Relaxed structures: amorphous SiO2/HfO2 with an oxide layer of 50% Al and 50% Li

Each slab has the added oxide between SiO2 below and HfO2 above. Learned potentials melted, quenched and relaxed it. DFT then relaxed only its middle, for up to 12 steps.

A slab (Al4Hf24Li4O104Si24), relaxed in r2SCAN:
160
Lattice="10.5 0 0 0 10.5 0 0 0 28" pbc="T T F"
O 5.676 0.878 5.121
O 5.989 3.707 5.254
O 4.788 8.552 5.337
O 7.83 5.786 5.529
O 5.156 6.067 5.884
Si 5.198 10.013 5.941
Si 5.959 2.256 6.004
Si 6.423 5.077 6.03
O -0.001 6.681 5.976
O 2.629 6.923 6.016
Si 4.192 7.309 6.243
O 2.158 2.069 6.398
O 1.403 4.589 6.393
Si 8.938 6.659 6.384
O 8.448 8.192 6.377
O 8.978 0.225 6.612
O 7.445 2.252 6.627
O 3.774 10.405 6.61
Si 1.363 6.176 6.716
O 10.113 2.678 6.919
O 6.44 9.789 6.962
O 4.737 2.256 7.104
Si 1.163 3.161 7.08
Si 3.377 1.341 7.194
Si 8.837 1.728 7.224
Si 8.029 9.513 7.17
O 6.666 4.734 7.624
O 4.245 7.67 7.841
O 8.926 6.031 7.894
O 1.363 6.406 8.344
O 6.693 7.176 8.465
O 1.645 3.34 8.635
Si 7.486 5.762 8.578
O 2.813 1.052 8.691
O 8.643 1.626 8.832
O 8.263 9.516 8.78
Si 5.213 7.354 9.082
Si 2.549 2.411 9.6
O 4.158 6.165 9.637
Si 2.443 6.58 9.654
Si 8.502 0.304 9.77
O 4.102 2.94 9.824
O 2.302 8.096 10.009
O 7.762 5.24 10.052
Li 1.096 9.316 10.179
O 5.294 8.35 10.388
O 9.87 0.123 10.697
O 7.277 0.45 10.788
O 6.523 3.06 10.764
O 1.942 5.472 10.772
O 1.963 2.421 11.067
Si 4.992 2.863 11.129
Si 7.663 4.121 11.197
O 8.979 3.442 11.727
Si 4.824 8.201 11.947
O 4.859 1.498 12.082
O 4.518 4.145 12.119
Hf 2.14 4.202 12.233
O 0.774 9.249 12.241
Si 10.08 10.365 12.334
O 3.275 8.205 12.414
O 7.014 4.95 12.462
O 5.282 6.746 12.494
Hf 6.953 0.246 12.681
O 5.617 9.288 12.832
Si 5.48 5.238 12.881
O 8.682 9.774 12.897
Si 2.123 9.028 13.135
O 2.722 0.03 13.305
O 0.053 1.089 13.309
O 0.624 3.592 13.301
Si 3.819 1.227 13.362
O 2.908 2.545 13.485
O 7.574 1.808 13.689
Hf 9.195 2.946 13.69
O 2.486 5.485 13.773
Li 7.877 6.213 13.815
Al 1.296 2.194 14.312
O 8.671 4.7 14.503
O 5.555 5.074 14.488
O 1.618 8.32 14.523
O 4.712 0.894 14.656
Hf 1.869 6.469 15.296
O 10.389 2.591 15.467
O 2.276 1.783 15.791
O 3.869 6.633 15.781
Si 9.134 5.354 15.912
O 0.229 5.58 15.943
Si 5.106 5.585 15.934
O 8.42 6.824 15.914
Al 3.717 0.803 16.094
Li 0.191 9.665 16.095
O 5.974 6.649 16.829
O 3.053 9.811 16.82
O 5.123 4.343 16.985
O 9.041 9.382 17.031
O 2.475 4.187 17.1
O 8.672 4.371 17.112
O 5.831 9.207 17.204
Hf 0.835 2.689 17.279
O 0.587 0.558 17.37
Hf 7.586 8.049 17.361
Hf 4.034 8.056 17.433
O 4.675 1.522 17.461
O 2.093 7.123 17.467
Al 3.812 3.111 17.774
O 7.395 1.386 18.116
Al 8.161 2.992 18.097
O 9.693 2.221 18.435
O 2.417 1.994 18.476
Hf 2.141 0.032 18.642
Hf 5.888 0.172 18.631
Hf 9.347 0.162 18.562
Hf 2.313 5.48 18.684
Hf 5.934 5.502 18.746
O 7.563 6.71 18.799
O 4.232 6.704 18.863
O 0.642 4.437 19.011
Li 9.188 5.462 18.975
O 4.003 9.533 19.131
O 7.534 9.491 19.148
O 7.259 3.991 19.204
O 4.027 4.15 19.212
O 0.484 9.532 19.262
O 2.258 0.175 20.828
O 5.758 0.179 20.829
O 9.25 0.18 20.829
O 2.259 5.425 20.827
O 5.756 5.428 20.827
O 9.25 5.429 20.828
O 2.263 2.899 21.02
O 5.763 2.902 21.025
O 9.262 2.903 21.025
O 2.263 8.15 21.021
O 5.763 8.152 21.025
O 9.261 8.154 21.025
Hf 0.512 4.016 21.312
Hf 4.012 4.017 21.312
Hf 7.511 4.019 21.314
Hf 0.513 9.266 21.312
Hf 4.013 9.266 21.313
Hf 7.511 9.269 21.316
Hf 2.263 1.43 22.412
Hf 5.762 1.431 22.415
Hf 9.261 1.433 22.414
Hf 2.263 6.679 22.41
Hf 5.763 6.679 22.414
Hf 9.261 6.682 22.413
O 0.509 0.137 22.782
O 4.013 0.136 22.784
O 7.507 0.14 22.789
O 0.515 2.578 22.838
O 4.01 2.578 22.839
O 7.513 2.581 22.84
O 0.509 5.387 22.78
O 4.012 5.385 22.783
O 7.507 5.389 22.787
O 0.515 7.827 22.838
O 4.012 7.827 22.839
O 7.514 7.83 22.841

A slab (Al4Hf24Li4O104Si24), relaxed in r2SCAN:
160
Lattice="10.5 0 0 0 10.5 0 0 0 28" pbc="T T F"
O 1.223 1.496 5.328
O 0.797 4.043 5.321
O 8.543 4.627 5.297
O 10.306 6.548 5.319
O 3.434 2.932 5.612
O 5.775 4.204 5.558
O 0.224 9.252 5.657
Si 10.056 5 5.801
Si 1.808 2.898 5.937
Si 1.114 0.074 6.109
Si 7.151 4.893 6.121
O 2.092 7.518 6.149
O 6.842 6.506 6.153
Si 0.482 7.724 6.201
O 2.669 10.062 6.163
Si 4.738 3.371 6.515
O 4.549 8.046 6.459
Si 3.081 8.616 6.797
Si 5.918 7.465 7.09
O 5.706 2.26 7.285
O 10.038 4.964 7.433
O 0.391 0.531 7.478
O 1.788 3.089 7.575
O 7.397 4.171 7.568
O 6.677 8.809 7.572
O 8.363 1.619 7.663
O 4.088 4.281 7.712
O 0.072 7.45 7.777
Si 7.131 2.637 8.052
Si 9.507 0.617 8.285
Si 2.647 4.184 8.447
O 1.87 5.605 8.437
O 5.611 6.534 8.383
O 2.691 8.867 8.362
O 8.942 9.605 8.39
Si 0.286 5.98 8.457
Si 7.537 9.067 8.918
O 6.804 2.696 9.581
Si 6.578 6.455 9.734
O 6.692 10.236 9.679
O 9.977 1.063 9.785
O 7.675 5.282 9.769
O 7.598 7.748 9.802
O 2.7 3.701 10.001
O 10.183 6.06 9.987
Si 2.866 8.935 9.983
O 3.98 10.132 10.126
O 9.59 3.55 10.293
Si 9.029 5.022 10.605
O 1.451 9.236 10.64
O 3.468 7.612 10.715
Si 5.448 10.374 10.715
Li 0.316 7.837 10.875
Li 1.112 0.471 10.974
Si 9.62 2.092 11.01
Si 6.715 2.4 11.138
O 5.728 6.44 11.074
O 5.472 1.384 11.325
O 8.139 1.751 11.541
Si 2.596 4.023 11.629
Si 4.296 6.707 11.789
O 6.408 3.765 11.921
O 3.551 5.288 11.898
O 5.754 9.337 11.914
O 0.227 1.78 12.121
O 8.66 5.217 12.159
O 1.128 4.242 12.27
O 3.002 2.719 12.555
Si 7.428 4.495 13.006
Al 1.329 2.678 13.318
O 4.441 7.267 13.303
Li 4.601 2.123 13.409
Si 5.743 9.921 13.431
O 6.829 0.592 13.561
O 4.286 0.028 13.738
O 6.619 5.594 13.81
O 7.883 3.27 13.889
O 1.457 1.077 14.316
O 6.452 8.789 14.393
Li 2.878 7.229 14.451
O 0.954 6.628 14.731
Al 2.882 0.02 14.796
O 2.159 8.947 14.844
O 1.291 3.782 14.929
Hf 5.787 6.917 14.92
Hf 7.357 1.762 15.017
O 9.31 4.938 15.015
O 9.499 9.306 14.958
Al 10.408 0.455 15.062
Si 0.386 5.173 15.055
O 5.529 2.671 15.238
O 9.351 1.755 15.301
Al 7.838 9.036 15.634
O 4.214 6.674 16.029
Hf 0.71 8.328 16.017
O 3.549 0.427 16.334
O 7.264 0.017 16.379
O 7.21 7.57 16.401
O 0.579 10.355 16.596
O 6.979 5.033 16.666
Hf 8.9 4.038 16.811
O 0.392 5.138 16.768
O 3.631 4.348 16.9
Hf 5.51 3.569 16.988
O 7.517 2.563 17.151
Hf 1.802 3.622 17.175
O 9.788 7.75 17.422
O 1.916 7.359 17.538
O 10.344 2.769 17.631
Hf 3.72 6.289 17.968
Hf 3.712 0.584 18.221
Hf 7.045 0.8 18.235
O 2.203 2.046 18.206
O 5.253 2.032 18.194
Hf 6.914 6.431 18.195
Hf 0.343 0.878 18.294
Hf 0.28 6.409 18.375
O 5.268 7.434 18.386
O 8.928 5.215 18.564
O 8.95 0.107 18.727
O 1.935 4.996 18.747
O 5.476 4.967 18.699
O 1.941 10.136 18.829
O 5.499 10.124 18.762
O 0.191 0.958 20.398
O 3.698 0.954 20.392
O 7.203 0.954 20.392
O 0.201 6.21 20.406
O 3.707 6.209 20.398
O 7.202 6.207 20.401
O 0.198 3.684 20.596
O 3.701 3.681 20.583
O 7.201 3.679 20.592
O 0.196 8.929 20.598
O 3.697 8.929 20.591
O 7.201 8.926 20.594
Hf 1.952 4.8 20.882
Hf 5.451 4.798 20.88
Hf 8.949 4.799 20.888
Hf 1.947 10.046 20.881
Hf 5.45 10.043 20.875
Hf 8.947 10.046 20.882
Hf 0.197 2.211 21.982
Hf 3.699 2.211 21.974
Hf 7.198 2.207 21.979
Hf 0.198 7.462 21.992
Hf 3.7 7.46 21.985
Hf 7.199 7.459 21.988
O 1.947 0.919 22.349
O 5.45 0.915 22.344
O 8.945 0.916 22.355
O 1.952 3.359 22.404
O 5.446 3.357 22.405
O 8.947 3.358 22.412
O 1.957 6.168 22.357
O 5.45 6.165 22.358
O 8.948 6.167 22.363
O 1.948 8.611 22.412
O 5.449 8.609 22.408
O 8.947 8.61 22.416

A slab (Al4Hf24Li4O104Si24), relaxed in r2SCAN:
160
Lattice="10.5 0 0 0 10.5 0 0 0 28" pbc="T T F"
O 5.078 5.465 5.234
O 4.267 8.167 5.181
O 4.216 2.88 5.309
O 3.462 0.288 5.424
O 9.48 2.924 5.621
O 1.594 2.156 5.703
O 6.843 3.628 5.673
O 1.657 8.867 5.82
Si 5.261 3.991 5.934
Si 5.203 6.975 5.86
Si 3.259 9.254 5.931
Si 3.172 1.799 5.98
O 6.788 7.422 5.962
O 10.28 0.239 6.056
O 8.656 5.58 6.143
Si 8.335 3.964 6.248
O 9.494 8.159 6.192
Si 0.085 1.847 6.252
Si 0.212 9.227 6.543
Si 8.275 7.118 6.624
O 4.516 6.729 7.3
O 4.916 3.97 7.546
O 3.715 9.208 7.501
O 3.427 1.845 7.591
O 8.313 3.641 7.828
O 0.013 2.103 7.854
O 8.092 7.309 8.244
O 0.502 9.185 8.162
Si 3.869 7.798 8.299
Si 4.4 2.756 8.52
Si 9.313 2.744 8.722
O 2.362 7.375 8.727
O 5.733 1.923 8.915
O 8.393 1.499 9.24
Si 1.042 8.113 9.265
O 10.359 7.083 9.597
Li 9.402 10.316 9.627
O 4.665 7.937 9.688
Si 8.722 7.26 9.758
O 3.581 3.17 9.853
O 10.077 3.539 9.885
Si 6.939 1.843 10.046
O 8.453 8.764 10.363
O 1.289 9.114 10.494
O 8.195 6.024 10.608
O 7.283 3.223 10.836
O 6.67 0.52 10.87
O 2.495 0.949 10.861
Si 3.001 2.456 11.191
Si 4.568 8.016 11.327
Si 0.048 3.053 11.354
Al 7.24 9.508 11.45
Si 2.191 9.991 11.508
O 1.639 3.28 11.64
Al 8.046 4.616 11.605
O 10.046 1.561 11.657
O 3.561 9.222 11.78
O 3.874 6.644 11.912
O 6.023 8.361 11.851
O 4.118 2.45 12.339
O 9.845 4.192 12.301
O 1.274 10.095 12.838
O 8.198 10.017 12.881
O 7.501 5.036 13.193
Hf 10.127 0.546 13.414
Si 3.179 6.361 13.368
O 1.557 6.788 13.351
O 2.823 4.8 13.781
Hf 0.679 4.962 13.792
O 7.926 7.6 13.845
Si 4.454 2.182 13.915
Li 1.219 8.529 13.995
O 5.462 0.932 14.06
Si 8.041 6.068 14.311
Si 8.065 9.132 14.271
O 0.201 1.935 14.547
O 4.078 7.038 14.477
O 5.174 3.459 14.644
O 9.64 5.831 14.647
O 3.115 2.077 14.806
O 9.56 9.541 14.793
O 6.861 9.581 15.203
O 4.17 9.603 15.319
O 8.18 2.321 15.394
Si 5.536 10.493 15.403
O 0.984 4.209 15.622
O 7.239 5.677 15.642
O 1.44 9.462 15.589
Hf 6.868 3.694 15.713
Hf 3.03 3.847 15.762
Al 4.45 6.987 16.175
Si 2.879 9.518 16.311
Hf 9.992 2.422 16.41
Al 10.393 9.315 16.513
O 4.339 5.269 16.558
O 9.571 7.803 16.742
O 5.601 0.809 16.787
O 3.027 7.936 16.881
O 9.837 0.44 16.999
O 8.918 4.143 17.06
O 5.643 7.693 17.178
Hf 9.836 6.019 17.341
O 3.035 0.193 17.392
O 6.234 3.502 17.574
O 2.866 3.605 17.659
O 0.508 2.315 18.171
O 1.081 6.097 18.156
O 0.963 9.203 18.243
Hf 4.542 4.383 18.514
Hf 4.646 0.473 18.553
Hf 7.743 4.16 18.826
Hf 2.18 7.655 18.759
Hf 0.107 0.446 18.925
Li 1.442 3.809 18.922
Li 7.655 0.388 19.038
O 6.185 5.629 19.045
O 6.176 9.719 19.005
O 8.931 5.807 19.112
Hf 5.74 7.771 19.078
O 3.671 6.179 19.231
O 4.393 2.381 19.287
O 8.562 2.391 19.286
O 3.773 9.069 19.279
O 9.098 9.771 19.328
O 2.215 0.677 20.883
O 7.464 0.674 20.883
O 2.214 4.175 20.885
O 7.462 4.176 20.885
O 2.214 7.676 20.882
O 7.465 7.672 20.882
O 4.742 0.676 21.084
O 9.994 0.673 21.083
O 4.742 4.179 21.083
O 9.992 4.17 21.084
O 4.743 7.676 21.081
O 9.993 7.673 21.081
Hf 3.632 2.427 21.368
Hf 8.881 2.421 21.369
Hf 3.631 5.928 21.368
Hf 8.882 5.922 21.367
Hf 3.632 9.425 21.368
Hf 8.883 9.424 21.368
Hf 0.97 0.671 22.471
Hf 6.217 0.674 22.47
Hf 0.968 4.17 22.47
Hf 6.217 4.176 22.471
Hf 0.967 7.672 22.469
Hf 6.219 7.674 22.469
O 2.265 2.423 22.841
O 7.512 2.424 22.84
O 2.266 5.926 22.841
O 7.516 5.927 22.842
O 2.265 9.424 22.841
O 7.514 9.427 22.839
O 5.072 2.428 22.896
O 10.324 2.421 22.895
O 5.074 5.928 22.895
O 10.325 5.922 22.893
O 5.074 9.424 22.895
O 10.324 9.422 22.895

A slab (Al4Hf24Li4O104Si24), relaxed in r2SCAN:
160
Lattice="10.5 0 0 0 10.5 0 0 0 28" pbc="T T F"
O 6.141 0.869 5.193
O 4.824 8.987 5.314
O 6.362 3.542 5.42
O 5.346 5.989 5.372
O 8.602 1.873 5.48
O 3.577 0.885 5.814
Si 7.016 2.098 5.82
Si 4.957 0.007 5.921
O 10.083 3.88 5.943
O 0.947 1.643 5.954
O 1.465 5.712 6.048
O 9.335 6.486 6.004
Si 5.143 7.518 5.981
Si 9.977 2.309 6.289
Si 5.979 4.816 6.35
Si 10.425 5.354 6.5
O 6.708 7.78 6.462
Si 2.174 0.802 6.634
O 1.809 9.721 6.606
O 3.753 7.246 6.844
Si 7.979 6.825 6.88
O 7.331 5.355 7.069
Si 2.366 6.455 7.198
O 6.782 2.084 7.433
O 5.356 10.391 7.519
O 5.014 4.557 7.63
O 1.222 7.476 7.744
O 9.706 1.882 7.835
Si 1.21 9.049 7.953
O 10.347 5.186 8.115
O 2.41 1.189 8.23
O 8.545 7.534 8.199
O 10.334 9.829 8.229
Si 6.513 0.741 8.29
O 2.702 5.34 8.325
O 7.905 10.429 8.308
Si 9.359 0.531 8.67
Si 4.13 4.897 8.946
O 2.146 9.313 9.246
Li 1.854 2.981 9.319
Si 2.459 0.325 9.649
Si 10.336 5.394 9.732
O 6.195 1.121 9.818
O 4.751 6.051 9.802
Si 8.292 7.387 9.797
O 6.7 7.593 9.813
O 3.823 3.615 9.881
O 8.825 5.869 10.135
O 9.336 0.956 10.223
O 0.393 3.941 10.298
O 3.822 0.501 10.373
O 1.337 1.069 10.52
O 0.816 6.451 10.481
Si 5.353 7.275 10.58
O 4.31 8.476 10.794
O 8.928 8.473 10.795
Si 5.211 0.886 11.078
Si 10.45 0.979 11.402
Si 3.962 3.51 11.568
O 4.916 2.241 11.876
O 2.399 3.262 11.935
Si 0.833 3.648 11.893
Si 1.025 6.565 12.139
O 5.659 10.189 12.066
O 4.588 4.801 12.174
O 5.746 7.284 12.213
O 10.456 2.344 12.279
Si 4.853 8.801 12.341
O 10.353 10.14 12.261
Si 9.382 8.795 12.37
O 2.542 6.842 12.463
O 0.566 5.025 12.689
O 10.406 7.581 12.731
Al 5.657 5.651 13.244
O 7.181 4.941 13.374
O 8.182 9.083 13.368
O 3.94 8.753 13.616
Al 3.313 7.089 14.101
Li 0.409 0.337 14.62
O 4.818 6.28 14.593
Li 3.877 10.453 14.637
Al 7.674 10.289 14.662
O 6.015 0.416 14.771
O 9.07 0.833 14.811
O 2.188 0.874 14.776
Li 0.604 5.203 14.811
Al 7.805 4.79 14.925
O 1.98 6.482 14.982
O 9.345 5.371 15.289
O 6.781 4.641 16.286
O 7.683 9.872 16.415
O 0.456 10.321 16.61
O 3.915 10.278 16.553
Hf 5.673 0.912 16.709
Hf 2.203 1.05 16.668
O 0.349 2.339 16.671
O 4.08 2.284 16.668
O 3.973 7.644 16.704
O 7.427 2.09 16.76
O 7.453 7.164 16.84
O 0.377 7.672 16.794
Hf 9.222 0.951 16.866
Hf 2.196 6.551 16.962
Hf 5.529 6.209 17.062
Hf 9.377 6.337 17.099
O 3.634 5.128 17.2
O 0.789 5.156 17.299
Hf 7.331 3.537 18.186
O 8.984 4.739 18.233
Hf 7.476 8.804 18.177
Hf 3.956 9.038 18.212
O 5.796 10.048 18.248
Hf 0.267 3.498 18.266
Hf 4.062 3.493 18.265
Hf 0.459 9.083 18.264
O 9.151 10.077 18.439
O 2.22 10.177 18.407
O 5.736 4.815 18.525
O 2.176 2.635 18.622
O 5.687 2.255 18.706
O 9.142 2.269 18.698
O 5.65 7.542 18.676
O 2.201 7.619 18.718
O 9.194 7.564 18.756
O 0.427 3.486 20.376
O 3.92 3.488 20.374
O 7.428 3.485 20.373
O 0.426 8.735 20.371
O 3.921 8.738 20.371
O 7.428 8.736 20.368
O 0.43 0.959 20.566
O 3.928 0.963 20.565
O 7.43 0.961 20.567
O 0.431 6.208 20.567
O 3.928 6.211 20.566
O 7.431 6.209 20.56
Hf 2.178 2.08 20.858
Hf 5.68 2.078 20.857
Hf 9.181 2.077 20.858
Hf 2.179 7.329 20.857
Hf 5.681 7.327 20.852
Hf 9.181 7.326 20.854
Hf 0.43 4.742 21.96
Hf 3.929 4.745 21.957
Hf 7.431 4.744 21.953
Hf 0.429 9.991 21.956
Hf 3.928 9.994 21.955
Hf 7.43 9.99 21.954
O 9.18 3.45 22.329
O 2.178 3.452 22.33
O 5.678 3.453 22.325
O 2.176 8.702 22.326
O 5.679 8.701 22.32
O 9.178 8.699 22.323
O 2.18 0.644 22.385
O 5.679 0.642 22.384
O 9.18 0.64 22.385
O 2.181 5.895 22.387
O 5.682 5.893 22.381
O 9.178 5.893 22.383

A slab (Al4Hf24Li4O104Si24), relaxed in r2SCAN:
160
Lattice="10.5 0 0 0 10.5 0 0 0 28" pbc="T T F"
O 1.266 4.502 5.444
O 9.204 5.132 5.621
O 0.423 7.21 5.552
O 2.024 1.841 5.769
O 6.231 4.824 5.809
O 1.295 9.807 5.837
O 7.524 7.031 5.877
Si 0.225 5.643 6.008
O 9.134 9.117 5.992
O 6.347 9.361 5.958
O 3.734 3.728 6.153
Si 7.704 5.474 6.215
Si 2.143 3.384 6.273
Si 0.193 8.676 6.277
Si 7.675 8.526 6.439
O 3.873 10.435 6.361
Si 2.305 0.413 6.503
Si 4.957 4.532 6.837
Si 5.14 9.681 7.034
O 4.251 5.845 7.476
O 0.579 5.734 7.602
O 1.551 3.405 7.815
O 7.866 5.01 7.764
O 4.654 8.32 7.773
O 0.396 8.59 7.869
O 2.048 0.667 8.086
O 5.615 3.677 8.054
O 7.579 8.41 8.064
O 5.914 10.472 8.236
O 7.849 2.363 8.503
Si 7.139 3.821 8.583
Si 4.088 7.032 8.563
Si 1.022 4.642 8.727
O 2.556 7.418 8.913
Si 7.001 9.549 9.059
Si 1.189 8.236 9.217
O 10.395 1.394 9.387
Si 1.362 0.677 9.546
O 8.186 0.005 9.565
Si 8.77 1.508 9.612
O 2.268 4.985 9.743
O 10.274 4.645 9.826
O 4.573 6.322 9.93
O 0.349 7.177 10.046
O 1.297 9.634 10.039
O 6.936 4.261 10.1
O 6.453 8.626 10.29
O 8.556 6.918 10.513
O 2.323 1.414 10.674
Si 3.269 5.783 10.809
Si 9.935 5.991 10.843
O 8.605 2.034 11.151
Si 7.288 7.577 11.212
Li 1.902 3.559 11.545
O 2.87 7.24 11.518
Si 7.138 4.788 11.572
O 6.436 6.29 11.813
O 3.546 9.812 11.809
Si 3.309 0.927 11.931
O 4.641 1.875 11.862
O 3.428 4.711 11.953
O 8.681 4.907 11.995
O 0.371 6.04 12.184
Si 9.341 1.635 12.547
Si 3.372 8.38 12.531
O 7.594 8.435 12.563
O 9.235 0.004 12.718
O 0.387 2.021 12.662
O 6.38 3.804 12.666
Si 5.408 2.522 13.159
O 2.76 1.2 13.399
Al 0.794 7.145 13.411
Li 4.351 4.919 13.463
O 4.631 8.032 13.483
Si 8.682 9.202 13.503
Li 6.347 7.255 13.572
O 2.209 8.189 13.742
O 6.232 1.303 13.812
Li 7.945 4.487 13.825
O 8.655 2.406 13.857
O 9.779 8.028 13.874
Al 1.307 1.653 14.169
O 4.554 3.255 14.335
O 7.609 6.348 14.682
O 0.611 6.185 14.869
O 7.969 9.676 14.855
O 0.866 3.124 15.087
O 4.519 5.753 15.132
Al 9.359 6.482 15.058
O 0.795 0.319 15.223
Al 9.634 3.093 15.183
Hf 3.746 7.549 15.312
Hf 7.267 0.96 15.426
O 9.35 4.719 15.704
O 5.519 8.005 16.209
O 8.828 2.045 16.323
Hf 4.726 4.021 16.252
O 6.141 2.516 16.366
Hf 0.972 4.955 16.531
O 2.387 6.565 16.519
Hf 6.984 6.698 16.56
O 9.093 7.183 16.691
O 2.737 4.069 16.833
O 3.191 8.977 16.849
O 2.785 1.346 16.884
Hf 1.605 10.305 16.873
O 6.266 0.035 16.96
O 6.153 5.114 17.219
O 9.277 10.297 17.505
O 0.433 3.28 17.825
O 0.79 8.684 18.039
Hf 5.323 8.963 18.049
Hf 9.563 1.734 18.131
Hf 5.817 1.663 18.154
O 7.226 8.044 18.233
Hf 9.262 8.538 18.166
Hf 2.38 2.62 18.268
O 4.387 3.054 18.322
Hf 2.305 7.404 18.291
O 0.934 5.874 18.53
O 0.896 0.866 18.627
O 4.443 0.227 18.725
O 4.263 7.387 18.736
O 7.707 1.523 18.839
O 2.492 4.189 20.249
O 9.492 4.184 20.249
O 2.487 9.434 20.248
O 5.996 4.18 20.252
O 5.994 9.431 20.254
O 9.484 9.434 20.252
O 2.49 6.711 20.434
O 5.989 6.705 20.442
O 9.488 6.708 20.439
O 2.493 1.459 20.45
O 5.993 1.456 20.457
O 9.491 1.459 20.453
Hf 0.739 0.344 20.738
Hf 4.24 0.344 20.744
Hf 7.741 0.342 20.745
Hf 0.739 5.594 20.727
Hf 4.238 5.592 20.732
Hf 7.74 5.589 20.732
Hf 2.493 2.93 21.835
Hf 5.994 2.927 21.839
Hf 9.494 2.93 21.837
Hf 2.489 8.175 21.828
Hf 5.991 8.172 21.832
Hf 9.489 8.173 21.831
O 0.742 4.219 22.2
O 4.24 4.218 22.204
O 7.744 4.217 22.207
O 0.735 9.464 22.203
O 4.235 9.463 22.206
O 7.738 9.461 22.212
O 0.744 1.778 22.266
O 4.242 1.778 22.271
O 7.744 1.776 22.273
O 0.74 7.023 22.254
O 4.237 7.023 22.258
O 7.739 7.021 22.259

A slab (Al4Hf24Li4O104Si24), relaxed in r2SCAN:
160
Lattice="10.5 0 0 0 10.5 0 0 0 28" pbc="T T F"
O 4.432 2.27 5.224
O 1.666 3.479 5.341
O 6.175 0.134 5.51
O 7.003 2.709 5.642
O 9.395 3.806 5.569
O 8.606 9.774 5.893
Si 5.783 1.675 5.952
Si 3.135 2.977 5.957
O 7.207 5.324 6.184
O 6.801 7.912 6.166
O 0.163 8.031 6.216
Si 0.353 3.848 6.293
Si 7.929 3.869 6.295
Si 7.053 9.508 6.336
O 0.58 0.2 6.45
O 3.737 4.37 6.522
Si 10.016 9.482 6.633
O 2.503 6.864 6.669
O 0.433 5.36 6.909
O 2.725 1.775 6.963
Si 6.63 6.561 7.071
Si 0.928 6.899 7.122
Si 3.577 5.791 7.268
O 0.365 2.667 7.439
O 5.041 6.431 7.36
Si 1.262 1.297 7.453
O 5.627 1.62 7.586
O 8.175 3.65 7.882
O 6.676 9.743 7.909
O 9.646 9.429 8.201
O 7.392 6.573 8.516
Si 6.426 0.661 8.644
O 2.892 5.455 8.7
O 0.65 7.372 8.678
O 1.536 0.612 8.881
O 7.923 1.244 8.906
Si 8.219 2.791 9.256
Si 10.237 8.53 9.398
O 5.574 0.252 9.989
O 9.656 2.925 10.009
Si 8.124 6.582 9.993
O 8.983 7.935 10.168
Si 3.114 5.361 10.275
O 9.272 5.429 10.272
Si 1.72 0.117 10.367
O 7.146 3.222 10.438
O 2.862 3.743 10.411
O 4.672 5.781 10.468
O 0.68 9.343 10.488
O 3.134 9.839 10.596
Li 2.254 8.058 10.944
Si 9.789 4.128 11.089
O 7.013 6.534 11.129
Si 4.725 9.915 11.122
O 2.215 6.283 11.21
O 1.563 1.427 11.294
O 5.082 8.325 11.312
Si 5.465 6.724 11.525
Si 2.077 2.96 11.569
O 0.75 3.952 11.787
Si 7.458 2.856 12.027
O 8.118 1.431 12.188
O 8.738 3.958 12.374
O 4.688 0.177 12.525
O 3.288 2.765 12.638
Li 1.406 5.917 12.861
O 6.213 3.193 13.021
O 5.135 6.087 12.975
O 8.657 9.166 13.018
Al 8.591 0.328 13.505
Al 3.646 1.195 13.49
O 8.692 6.457 13.46
Hf 4.524 4.35 13.746
O 2.627 4.955 14.016
O 2.257 0.374 14.105
Al 8.964 4.899 14.121
Si 8.766 7.956 14.089
O 10.08 0.715 14.311
O 1.213 2.72 14.291
O 7.206 0.694 14.575
O 0.125 5.006 14.665
Si 1.017 1.159 14.77
O 4.402 2.085 14.784
Li 6.182 9.607 14.779
Si 1.476 4.198 14.888
O 10.196 8.049 14.907
O 8.024 3.768 15.02
O 7.376 8.129 14.983
Hf 6.602 2.433 15.131
O 5.11 4.242 15.603
O 1.204 1.354 16.444
O 2.106 3.96 16.39
O 5.272 9.422 16.563
O 2.012 6.71 16.733
O 2.011 9.207 16.687
Hf 3.89 2.805 16.786
O 8.893 6.654 16.814
Hf 0.153 8.044 16.847
O 8.92 9.234 16.842
O 5.765 1.924 16.945
O 5.412 6.854 16.875
O 8.928 1.728 17.046
Hf 7.23 8.009 16.982
Hf 3.695 8.103 17.195
Al 10.485 2.419 17.375
Li 7.441 2.608 17.778
O 0.014 4.118 17.885
O 7.203 4.348 18.032
Hf 1.933 5.385 18.149
Hf 1.869 0.037 18.238
Hf 5.484 0.193 18.23
O 3.896 4.25 18.16
Hf 8.858 0.106 18.295
O 3.549 1.501 18.332
Hf 8.92 5.392 18.303
Hf 5.554 5.46 18.284
O 7.062 9.441 18.435
O 0.201 9.446 18.471
O 3.703 9.478 18.631
O 0.251 6.614 18.688
O 0.325 1.48 18.813
O 3.617 6.715 18.759
O 7.217 6.758 18.789
O 7.167 1.318 18.912
O 1.945 0.28 20.406
O 5.446 0.284 20.405
O 8.952 0.28 20.406
O 1.944 5.53 20.407
O 5.442 5.533 20.405
O 8.952 5.532 20.406
O 1.944 2.808 20.602
O 5.441 2.811 20.599
O 8.942 2.809 20.604
O 1.941 8.058 20.605
O 5.44 8.06 20.602
O 8.938 8.057 20.604
Hf 0.193 1.695 20.889
Hf 3.692 1.697 20.889
Hf 7.19 1.699 20.89
Hf 0.19 6.945 20.892
Hf 3.69 6.948 20.891
Hf 7.189 6.947 20.892
Hf 1.944 4.282 21.991
Hf 5.441 4.283 21.989
Hf 8.945 4.282 21.99
Hf 1.942 9.533 21.991
Hf 5.441 9.533 21.991
Hf 8.942 9.532 21.991
O 0.193 0.326 22.364
O 3.691 0.328 22.362
O 7.193 0.327 22.36
O 0.193 3.136 22.413
O 3.694 3.136 22.415
O 7.19 3.137 22.415
O 0.194 5.576 22.366
O 3.691 5.578 22.364
O 7.193 5.576 22.361
O 0.189 8.385 22.416
O 3.692 8.387 22.416
O 7.187 8.386 22.419
